Relaxed structures from a DFT study of gaseous Nb(OMe)3; name: trimethoxoniobium

They can include metastable forms and fragments. An ion may have rearranged or come apart. Learned potentials proposed many of the starting structures.

The neutral form of Nb(OMe)3 (3 C, 9 H, 1 Nb and 3 O atoms, singlet), relaxed in ωB97X-D3(BJ):
16
pbc="F F F"
Nb -0.011 0.011 -0.004
C 1.433 2.573 1.386
O 0.807 1.478 0.777
H 0.948 3.51 1.066
H 2.497 2.606 1.101
H 1.361 2.493 2.483
C -1.463 -2.231 1.853
O -0.837 -1.264 1.058
H -2.313 -2.678 1.311
H -1.836 -1.775 2.785
H -0.745 -3.028 2.11
C 0.033 -0.346 -3.237
O 0.007 -0.189 -1.846
H 1.028 -0.08 -3.631
H -0.721 0.31 -3.704
H -0.188 -1.392 -3.508

The cation of Nb(OMe)3 (3 C, 9 H, 1 Nb and 3 O atoms, charge +1, doublet), relaxed in ωB97X-D3(BJ):
16
pbc="F F F"
Nb 0.108 -0.037 -0.011
C 1.204 2.835 1.032
O 0.741 1.565 0.567
H 1.577 2.725 2.059
H 0.363 3.542 1.007
H 2.007 3.182 0.367
C -0.683 -2.343 2.13
O -0.311 -1.332 1.191
H -1.679 -2.1 2.527
H 0.054 -2.358 2.945
H -0.707 -3.315 1.617
C -0.55 -0.485 -3.158
O -0.237 -0.293 -1.777
H 0.273 -0.082 -3.765
H -1.481 0.055 -3.381
H -0.678 -1.559 -3.349

The anion of Nb(OMe)3 (3 C, 9 H, 1 Nb and 3 O atoms, charge -1, doublet), relaxed in ωB97X-D3(BJ):
16
pbc="F F F"
Nb -0.398 0.08 -0.162
C 1.054 2.349 1.22
O -0.082 1.897 0.545
H 0.944 3.427 1.464
H 1.98 2.239 0.62
H 1.224 1.81 2.175
C -1.648 -2.001 1.996
O -1.189 -0.926 1.263
H -2.62 -2.368 1.609
H -1.795 -1.723 3.06
H -0.934 -2.849 1.967
C 0.703 -0.4 -3.181
O 0.278 0.066 -1.954
H 1.28 0.377 -3.724
H -0.154 -0.688 -3.823
H 1.357 -1.289 -3.076
